Relaxed structures from a DFT study of these cases:
- the reaction EtOH → OEt* + H* (by O-H scission; EtOH = ethanol) on bare Pt(111)
- the reaction EtOH → C2H5O* + H* (by C-H scission; EtOH = ethanol) on bare Pt(111)
- ethanol adsorbed on bare Pt(111)

They can include metastable forms and reference structures, such as a clean host or a free molecule. Learned potentials proposed many of the starting structures, and made any amorphous part.

A slab (C2H6OPt64), relaxed in r2SCAN+rVV10 with the first 32 atoms held:
73
Lattice="11.1024 0 0 -5.5512 9.615 0 0 0 25" pbc="T T F"
Pt 0 1.602 6
Pt 2.776 1.602 6
Pt 5.551 1.602 6
Pt 8.327 1.602 6
Pt -1.388 4.006 6
Pt 1.388 4.006 6
Pt 4.163 4.006 6
Pt 6.939 4.006 6
Pt -2.776 6.41 6
Pt 0 6.41 6
Pt 2.776 6.41 6
Pt 5.551 6.41 6
Pt -4.163 8.814 6
Pt -1.388 8.814 6
Pt 1.388 8.814 6
Pt 4.163 8.814 6
Pt 1.388 0.801 8.266
Pt 4.163 0.801 8.266
Pt 6.939 0.801 8.266
Pt 9.715 0.801 8.266
Pt 0 3.205 8.266
Pt 2.776 3.205 8.266
Pt 5.551 3.205 8.266
Pt 8.327 3.205 8.266
Pt -1.388 5.609 8.266
Pt 1.388 5.609 8.266
Pt 4.163 5.609 8.266
Pt 6.939 5.609 8.266
Pt -2.776 8.012 8.266
Pt 0 8.012 8.266
Pt 2.776 8.012 8.266
Pt 5.551 8.012 8.266
Pt 8.322 -0.001 10.503
Pt 1.378 2.399 10.503
Pt 4.158 2.403 10.509
Pt 6.937 2.399 10.503
Pt 9.708 2.4 10.511
Pt -0.009 4.804 10.504
Pt 2.769 4.804 10.51
Pt 5.547 4.803 10.508
Pt 8.323 4.801 10.504
Pt -1.395 7.221 10.532
Pt 1.383 7.207 10.511
Pt 4.158 7.209 10.51
Pt 6.932 7.205 10.509
Pt -2.774 9.607 10.527
Pt -0.009 9.609 10.523
Pt 5.545 9.613 10.505
Pt -0.017 1.597 12.793
Pt 2.753 1.617 12.779
Pt 5.547 1.611 12.782
Pt 8.315 1.595 12.792
Pt -1.401 3.995 12.793
Pt 1.374 3.999 12.792
Pt 4.151 4.004 12.794
Pt 6.925 3.996 12.794
Pt -2.802 6.377 12.786
Pt -0.001 6.382 12.787
Pt 2.764 6.401 12.796
Pt 5.531 6.397 12.795
Pt -4.204 8.801 12.782
Pt -1.413 8.791 12.838
Pt 1.393 8.804 12.786
Pt 4.144 8.806 12.793
O -1.197 8.873 15.11
H -0.314 9.273 15.124
H -3.866 8.693 15.18
H 3.258 1.017 15.351
C 3.449 0.083 15.896
C -3.368 8.926 16.134
H -3.168 7.987 16.652
H -4.061 9.525 16.726
H 3.96 0.316 16.834

A slab (C2H6OPt64), relaxed in r2SCAN+rVV10 with the first 32 atoms held:
73
Lattice="11.1024 0 0 -5.5512 9.615 0 0 0 25" pbc="T T F"
Pt 0 1.602 6
Pt 2.776 1.602 6
Pt 5.551 1.602 6
Pt 8.327 1.602 6
Pt -1.388 4.006 6
Pt 1.388 4.006 6
Pt 4.163 4.006 6
Pt 6.939 4.006 6
Pt -2.776 6.41 6
Pt 0 6.41 6
Pt 2.776 6.41 6
Pt 5.551 6.41 6
Pt -4.163 8.814 6
Pt -1.388 8.814 6
Pt 1.388 8.814 6
Pt 4.163 8.814 6
Pt 1.388 0.801 8.266
Pt 4.163 0.801 8.266
Pt 6.939 0.801 8.266
Pt 9.715 0.801 8.266
Pt 0 3.205 8.266
Pt 2.776 3.205 8.266
Pt 5.551 3.205 8.266
Pt 8.327 3.205 8.266
Pt -1.388 5.609 8.266
Pt 1.388 5.609 8.266
Pt 4.163 5.609 8.266
Pt 6.939 5.609 8.266
Pt -2.776 8.012 8.266
Pt 0 8.012 8.266
Pt 2.776 8.012 8.266
Pt 5.551 8.012 8.266
Pt 8.326 0.001 10.503
Pt 11.099 0 10.504
Pt 1.382 2.4 10.502
Pt 4.16 2.403 10.51
Pt 6.939 2.401 10.503
Pt 9.712 2.401 10.511
Pt -0.005 4.804 10.503
Pt 2.772 4.805 10.509
Pt 5.549 4.805 10.509
Pt 8.326 4.802 10.503
Pt -1.392 7.219 10.528
Pt 1.387 7.209 10.51
Pt 4.16 7.21 10.51
Pt 6.933 7.208 10.51
Pt -2.771 9.607 10.529
Pt -0.007 9.61 10.525
Pt -0.009 1.598 12.793
Pt 2.758 1.618 12.781
Pt 5.552 1.616 12.783
Pt 8.321 1.598 12.793
Pt -1.397 3.997 12.793
Pt 1.382 3.998 12.792
Pt 4.157 4.006 12.793
Pt 6.932 3.999 12.793
Pt -2.8 6.383 12.783
Pt 0.008 6.384 12.778
Pt 2.775 6.403 12.795
Pt 5.539 6.402 12.796
Pt -4.194 8.807 12.785
Pt -1.401 8.805 12.837
Pt 1.401 8.809 12.787
Pt 4.155 8.81 12.794
O -1.347 8.943 15.096
H -0.182 6.45 15.203
H -0.442 9.232 15.281
H -2.512 7.321 15.456
C -1.676 7.816 15.954
C -0.511 6.885 16.158
H 0.34 7.398 16.613
H -0.803 6.061 16.813
H -2.029 8.237 16.9

A slab (C2H6OPt64), relaxed in r2SCAN+rVV10 with the first 32 atoms held:
73
Lattice="11.1024 0 0 -5.5512 9.615 0 0 0 25" pbc="T T F"
Pt 0 1.602 6
Pt 2.776 1.602 6
Pt 5.551 1.602 6
Pt 8.327 1.602 6
Pt -1.388 4.006 6
Pt 1.388 4.006 6
Pt 4.163 4.006 6
Pt 6.939 4.006 6
Pt -2.776 6.41 6
Pt 0 6.41 6
Pt 2.776 6.41 6
Pt 5.551 6.41 6
Pt -4.163 8.814 6
Pt -1.388 8.814 6
Pt 1.388 8.814 6
Pt 4.163 8.814 6
Pt 1.388 0.801 8.266
Pt 4.163 0.801 8.266
Pt 6.939 0.801 8.266
Pt 9.715 0.801 8.266
Pt 0 3.205 8.266
Pt 2.776 3.205 8.266
Pt 5.551 3.205 8.266
Pt 8.327 3.205 8.266
Pt -1.388 5.609 8.266
Pt 1.388 5.609 8.266
Pt 4.163 5.609 8.266
Pt 6.939 5.609 8.266
Pt -2.776 8.012 8.266
Pt 0 8.012 8.266
Pt 2.776 8.012 8.266
Pt 5.551 8.012 8.266
Pt -1.381 2.397 10.51
Pt 1.396 2.41 10.532
Pt 4.172 2.398 10.51
Pt 6.946 2.4 10.508
Pt -2.771 4.806 10.501
Pt 0.01 4.801 10.523
Pt 2.772 4.797 10.529
Pt 5.558 4.805 10.504
Pt -4.157 7.206 10.511
Pt -1.385 7.206 10.504
Pt 1.393 7.208 10.509
Pt 4.173 7.204 10.504
Pt -5.541 9.609 10.504
Pt -2.771 9.608 10.504
Pt 0.005 9.609 10.508
Pt 2.784 9.609 10.509
Pt 0.005 1.57 12.788
Pt 2.804 1.566 12.789
Pt 5.575 1.584 12.794
Pt 8.341 1.589 12.793
Pt -1.391 3.992 12.781
Pt 1.415 3.979 12.838
Pt 4.207 3.99 12.779
Pt 6.96 3.994 12.792
Pt -2.76 6.399 12.793
Pt 0.007 6.416 12.784
Pt 2.8 6.423 12.783
Pt 5.57 6.401 12.795
Pt -4.146 8.799 12.794
Pt -1.373 8.801 12.795
Pt 1.403 8.807 12.793
Pt 4.181 8.803 12.794
H 3.836 3.818 15.146
O 1.178 4.095 15.101
H 0.323 4.552 15.091
H 2.337 5.815 15.338
C 2.117 4.885 15.881
C 3.357 4.069 16.107
H 3.129 3.137 16.626
H 4.077 4.643 16.69
H 1.621 5.132 16.824

A slab (C2H6OPt64), relaxed in r2SCAN+rVV10 with the first 32 atoms held:
73
Lattice="11.1024 0 0 -5.5512 9.615 0 0 0 25" pbc="T T F"
Pt 0 1.602 6
Pt 2.776 1.602 6
Pt 5.551 1.602 6
Pt 8.327 1.602 6
Pt -1.388 4.006 6
Pt 1.388 4.006 6
Pt 4.163 4.006 6
Pt 6.939 4.006 6
Pt -2.776 6.41 6
Pt 0 6.41 6
Pt 2.776 6.41 6
Pt 5.551 6.41 6
Pt -4.163 8.814 6
Pt -1.388 8.814 6
Pt 1.388 8.814 6
Pt 4.163 8.814 6
Pt 1.388 0.801 8.266
Pt 4.163 0.801 8.266
Pt 6.939 0.801 8.266
Pt 9.715 0.801 8.266
Pt 0 3.205 8.266
Pt 2.776 3.205 8.266
Pt 5.551 3.205 8.266
Pt 8.327 3.205 8.266
Pt -1.388 5.609 8.266
Pt 1.388 5.609 8.266
Pt 4.163 5.609 8.266
Pt 6.939 5.609 8.266
Pt -2.776 8.012 8.266
Pt 0 8.012 8.266
Pt 2.776 8.012 8.266
Pt 5.551 8.012 8.266
Pt -0.005 0.007 10.511
Pt 2.769 0.003 10.504
Pt 5.545 0.007 10.51
Pt 8.326 0.005 10.502
Pt 1.38 2.408 10.503
Pt 4.157 2.408 10.51
Pt 6.935 2.408 10.508
Pt 9.711 2.407 10.504
Pt -0.004 4.82 10.527
Pt 2.771 4.81 10.511
Pt 5.545 4.814 10.51
Pt 8.32 4.81 10.509
Pt -1.381 7.208 10.53
Pt 1.379 7.213 10.524
Pt 4.159 7.219 10.504
Pt 6.933 7.219 10.504
Pt -0.01 1.615 12.794
Pt 2.761 1.619 12.793
Pt 5.54 1.622 12.794
Pt 8.317 1.614 12.792
Pt -1.411 4.002 12.783
Pt 1.389 4.002 12.79
Pt 4.156 4.016 12.796
Pt 6.923 4.015 12.794
Pt -2.816 6.419 12.783
Pt -0.028 6.429 12.838
Pt 2.785 6.416 12.784
Pt 5.536 6.422 12.795
Pt -4.182 8.828 12.793
Pt 1.389 8.844 12.778
Pt 4.154 8.826 12.794
Pt -1.414 8.85 12.783
H 0.896 5.686 15.13
O 0.121 6.268 15.107
H -1.313 8.525 15.154
H 1.142 8.07 15.37
C 0.401 7.456 15.899
C -0.884 8.202 16.116
H -1.622 7.582 16.625
H -0.696 9.1 16.706
H 0.831 7.116 16.845

A slab (C2H6OPt64), relaxed in r2SCAN+rVV10 with the first 32 atoms held:
73
Lattice="11.1024 0 0 -5.5512 9.615 0 0 0 25" pbc="T T F"
Pt 0 1.602 6
Pt 2.776 1.602 6
Pt 5.551 1.602 6
Pt 8.327 1.602 6
Pt -1.388 4.006 6
Pt 1.388 4.006 6
Pt 4.163 4.006 6
Pt 6.939 4.006 6
Pt -2.776 6.41 6
Pt 0 6.41 6
Pt 2.776 6.41 6
Pt 5.551 6.41 6
Pt -4.163 8.814 6
Pt -1.388 8.814 6
Pt 1.388 8.814 6
Pt 4.163 8.814 6
Pt 1.388 0.801 8.266
Pt 4.163 0.801 8.266
Pt 6.939 0.801 8.266
Pt 9.715 0.801 8.266
Pt 0 3.205 8.266
Pt 2.776 3.205 8.266
Pt 5.551 3.205 8.266
Pt 8.327 3.205 8.266
Pt -1.388 5.609 8.266
Pt 1.388 5.609 8.266
Pt 4.163 5.609 8.266
Pt 6.939 5.609 8.266
Pt -2.776 8.012 8.266
Pt 0 8.012 8.266
Pt 2.776 8.012 8.266
Pt 5.551 8.012 8.266
Pt 2.765 0.002 10.525
Pt 5.545 0.008 10.503
Pt 8.321 0.008 10.504
Pt 1.382 2.411 10.51
Pt 4.162 2.41 10.502
Pt 6.933 2.409 10.51
Pt 9.707 2.406 10.504
Pt -0.007 4.812 10.51
Pt 2.771 4.812 10.509
Pt 5.547 4.811 10.504
Pt 8.318 4.81 10.502
Pt -4.169 7.222 10.524
Pt -1.392 7.215 10.51
Pt 1.382 7.217 10.509
Pt 4.156 7.215 10.51
Pt -5.545 9.611 10.532
Pt -0.031 1.639 12.784
Pt 2.774 1.634 12.78
Pt 5.539 1.614 12.793
Pt 8.306 1.616 12.793
Pt -1.405 4.022 12.793
Pt 1.374 4.025 12.795
Pt 4.151 4.019 12.792
Pt 6.926 4.018 12.791
Pt -2.776 6.406 12.785
Pt -0.01 6.419 12.796
Pt 2.758 6.419 12.794
Pt 5.526 6.407 12.782
Pt -4.193 8.835 12.838
Pt -1.381 8.821 12.785
Pt 1.371 8.825 12.793
Pt 4.122 8.824 12.786
H -3.215 8.116 15.112
O -4.007 8.676 15.109
H 0.054 1.273 15.191
H 2.523 0.889 15.345
C 1.812 0.256 15.895
C 0.512 0.966 16.142
H 10.908 0.324 16.669
H 0.688 1.868 16.729
H -3.274 9.543 16.829

A slab (C2H6OPt64), relaxed in r2SCAN+rVV10 with the first 32 atoms held:
73
Lattice="11.1024 0 0 -5.5512 9.615 0 0 0 25" pbc="T T F"
Pt 0 1.602 6
Pt 2.776 1.602 6
Pt 5.551 1.602 6
Pt 8.327 1.602 6
Pt -1.388 4.006 6
Pt 1.388 4.006 6
Pt 4.163 4.006 6
Pt 6.939 4.006 6
Pt -2.776 6.41 6
Pt 0 6.41 6
Pt 2.776 6.41 6
Pt 5.551 6.41 6
Pt -4.163 8.814 6
Pt -1.388 8.814 6
Pt 1.388 8.814 6
Pt 4.163 8.814 6
Pt 1.388 0.801 8.266
Pt 4.163 0.801 8.266
Pt 6.939 0.801 8.266
Pt 9.715 0.801 8.266
Pt 0 3.205 8.266
Pt 2.776 3.205 8.266
Pt 5.551 3.205 8.266
Pt 8.327 3.205 8.266
Pt -1.388 5.609 8.266
Pt 1.388 5.609 8.266
Pt 4.163 5.609 8.266
Pt 6.939 5.609 8.266
Pt -2.776 8.012 8.266
Pt 0 8.012 8.266
Pt 2.776 8.012 8.266
Pt 5.551 8.012 8.266
Pt 0.002 0.008 10.513
Pt -1.383 2.402 10.523
Pt 1.389 2.403 10.524
Pt 4.169 2.407 10.5
Pt 6.939 2.407 10.5
Pt -2.763 4.801 10.514
Pt 0.003 4.804 10.524
Pt 2.769 4.802 10.514
Pt 5.555 4.827 10.539
Pt -1.392 7.209 10.503
Pt 1.399 7.208 10.501
Pt 4.184 7.199 10.539
Pt 6.922 7.199 10.539
Pt -2.776 9.607 10.501
Pt 0.003 9.611 10.505
Pt 2.782 9.607 10.5
Pt 0.005 1.553 12.832
Pt 2.804 1.585 12.784
Pt 5.558 1.596 12.788
Pt 8.31 1.583 12.782
Pt -1.419 4.022 12.831
Pt 1.432 4.025 12.833
Pt 4.173 3.995 12.78
Pt 6.942 3.993 12.786
Pt -2.769 6.41 12.784
Pt 0.011 6.432 12.782
Pt 2.786 6.413 12.792
Pt -4.151 8.815 12.787
Pt -1.382 8.811 12.791
Pt 1.395 8.808 12.789
Pt 4.166 8.807 12.786
Pt 5.559 6.396 13.012
H 0.007 3.207 13.679
C 5.646 6.481 15.111
H -3.959 7.693 15.184
H 4.943 7.305 15.282
H 5.932 4.39 15.52
H 4.228 4.904 15.457
O 6.93 6.8 15.505
C 5.234 5.195 15.764
H 5.244 5.337 16.851

A slab (C2H6OPt64), relaxed in r2SCAN+rVV10 with the first 32 atoms held:
73
Lattice="11.1024 0 0 -5.5512 9.615 0 0 0 25" pbc="T T F"
Pt 0 1.602 6
Pt 2.776 1.602 6
Pt 5.551 1.602 6
Pt 8.327 1.602 6
Pt -1.388 4.006 6
Pt 1.388 4.006 6
Pt 4.163 4.006 6
Pt 6.939 4.006 6
Pt -2.776 6.41 6
Pt 0 6.41 6
Pt 2.776 6.41 6
Pt 5.551 6.41 6
Pt -4.163 8.814 6
Pt -1.388 8.814 6
Pt 1.388 8.814 6
Pt 4.163 8.814 6
Pt 1.388 0.801 8.266
Pt 4.163 0.801 8.266
Pt 6.939 0.801 8.266
Pt 9.715 0.801 8.266
Pt 0 3.205 8.266
Pt 2.776 3.205 8.266
Pt 5.551 3.205 8.266
Pt 8.327 3.205 8.266
Pt -1.388 5.609 8.266
Pt 1.388 5.609 8.266
Pt 4.163 5.609 8.266
Pt 6.939 5.609 8.266
Pt -2.776 8.012 8.266
Pt 0 8.012 8.266
Pt 2.776 8.012 8.266
Pt 5.551 8.012 8.266
Pt 2.785 0.003 10.521
Pt 5.553 0 10.518
Pt 8.318 -0.001 10.498
Pt 11.095 0.002 10.5
Pt 1.397 2.399 10.512
Pt 4.166 2.396 10.521
Pt 9.709 2.4 10.5
Pt 0.001 4.815 10.5
Pt 2.771 4.814 10.5
Pt 5.554 4.811 10.508
Pt 8.324 4.81 10.507
Pt 1.385 7.22 10.498
Pt 4.176 7.205 10.549
Pt 6.938 7.208 10.508
Pt 6.926 2.418 10.555
Pt -1.405 7.217 10.555
Pt 0 1.613 12.799
Pt 2.729 1.633 12.841
Pt 8.35 1.562 12.805
Pt 6.94 3.874 12.777
Pt -1.363 3.994 12.761
Pt 1.381 4.004 12.799
Pt 4.135 4.017 12.758
Pt 0.048 6.413 12.805
Pt 2.721 6.413 12.807
Pt -2.658 6.477 12.778
Pt 5.422 6.487 12.779
Pt -4.186 8.838 12.755
Pt 1.408 8.804 12.812
Pt 4.135 8.862 12.808
Pt 5.564 1.58 12.856
Pt -1.361 8.815 12.858
H 4.194 0.782 13.745
O 6.937 5.604 14.061
C 6.942 5.6 15.507
H -3.223 7.526 15.692
H 6.103 7.572 15.674
H 7.823 5.028 15.811
H 6.039 5.066 15.815
C 6.974 7.013 16.027
H 6.962 7.003 17.119

A slab (C2H6OPt64), relaxed in r2SCAN+rVV10 with the first 32 atoms held:
73
Lattice="11.1024 0 0 -5.5512 9.615 0 0 0 25" pbc="T T F"
Pt 0 1.603 6
Pt 2.776 1.603 6
Pt 5.551 1.603 6
Pt 8.327 1.603 6
Pt -1.388 4.006 6
Pt 1.388 4.006 6
Pt 4.163 4.006 6
Pt 6.939 4.006 6
Pt -2.776 6.41 6
Pt 0 6.41 6
Pt 2.776 6.41 6
Pt 5.551 6.41 6
Pt -4.163 8.814 6
Pt -1.388 8.814 6
Pt 1.388 8.814 6
Pt 4.163 8.814 6
Pt 1.388 0.801 8.266
Pt 4.163 0.801 8.266
Pt 6.939 0.801 8.266
Pt 9.715 0.801 8.266
Pt 0 3.205 8.266
Pt 2.776 3.205 8.266
Pt 5.551 3.205 8.266
Pt 8.327 3.205 8.266
Pt -1.388 5.609 8.266
Pt 1.388 5.609 8.266
Pt 4.163 5.609 8.266
Pt 6.939 5.609 8.266
Pt -2.776 8.012 8.266
Pt 0 8.012 8.266
Pt 2.776 8.012 8.266
Pt 5.551 8.012 8.266
Pt -0.002 0.005 10.509
Pt 2.777 0.004 10.509
Pt 5.553 0.003 10.503
Pt 8.324 0.002 10.503
Pt -1.387 2.407 10.511
Pt 1.387 2.41 10.51
Pt 4.161 2.407 10.509
Pt 6.939 2.412 10.524
Pt -0.002 4.814 10.504
Pt 2.775 4.816 10.503
Pt 5.559 4.808 10.527
Pt 8.315 4.807 10.532
Pt -4.162 7.22 10.509
Pt -1.385 7.215 10.504
Pt 1.387 7.217 10.511
Pt 4.161 7.216 10.505
Pt 0.002 1.612 12.796
Pt 2.771 1.611 12.795
Pt 5.54 1.597 12.783
Pt 8.337 1.598 12.786
Pt -1.365 4.016 12.787
Pt 1.387 4.018 12.793
Pt 4.138 4.014 12.78
Pt 6.945 4.035 12.838
Pt -2.761 6.444 12.786
Pt 0.002 6.423 12.793
Pt 2.771 6.424 12.793
Pt 5.541 6.449 12.78
Pt -4.163 8.835 12.795
Pt -1.387 8.826 12.792
Pt 1.386 8.823 12.793
Pt 4.159 8.83 12.793
H 7.013 2.826 15.111
O 6.961 3.794 15.106
H 5.872 6.235 15.184
H 4.891 3.938 15.337
C 5.804 4.204 15.888
C 5.893 5.682 16.135
H 6.813 5.941 16.659
H 5.036 6.011 16.724
H 5.833 3.637 16.823
